Relaxed point defects in Th2TiN3 (Immm)

Each is one defect in a periodic cell, named by the atoms that it adds and removes. Nearby atoms may have rearranged, and its site needn't be the most stable one. Unless it was free, the lattice is the bulk crystal's, which may come from another functional.

O in place of one N atom (N26OTh18Ti9), relaxed in r2SCAN:
54
Lattice="-5.8973 -5.3045 -6.523 -5.8973 5.3045 -6.523 5.8973 5.3045 -6.523" pbc="T T T"
N -7.852 3.544 -15.192
N -3.942 3.544 -15.192
Th -9.819 1.775 -14.975
Th -5.897 1.77 -14.976
Th -1.975 1.775 -14.975
Th -1.959 5.304 -14.974
N -9.837 0 -12.999
N -1.958 0 -12.999
Ti -3.932 3.55 -13.049
N -1.966 3.535 -13.05
Ti 0 3.52 -13.044
N -5.897 3.558 -13.048
Ti -3.932 7.059 -13.049
N -1.966 7.074 -13.05
Ti 0 7.089 -13.044
Th -9.795 1.783 -11.123
Th -5.897 1.768 -11.119
Th -1.999 1.783 -11.123
Th -1.959 5.304 -11.116
N -7.858 0 -10.909
N -3.937 0 -10.909
O 0 0 -10.9
N -7.877 3.52 -10.912
N -3.918 3.52 -10.912
N 0 3.52 -10.909
N 0 7.089 -10.909
N -5.897 -1.764 -8.658
N -5.897 1.764 -8.658
N -1.955 1.76 -8.669
N 1.955 1.76 -8.669
N -1.981 5.304 -8.651
N 1.981 5.304 -8.651
Th -3.939 0 -8.451
Th -3.922 3.53 -8.452
Th 0 3.534 -8.453
Th 3.922 3.53 -8.452
Th 0 0 -8.429
N -3.931 -1.77 -6.527
Ti -1.965 -1.755 -6.526
N 0 1.746 -6.525
N -3.931 1.77 -6.527
Ti -1.965 1.755 -6.526
Ti -1.964 5.304 -6.528
N 0 5.304 -6.523
Ti 1.964 5.304 -6.528
Th -3.939 0 -4.593
Th 0 0 -4.587
Th -3.898 3.522 -4.6
Th 0 3.537 -4.596
Th 3.898 3.522 -4.6
N -1.98 1.784 -4.389
N 1.98 1.784 -4.389
N 0 0 -2.112
Ti 0 0 -0.067
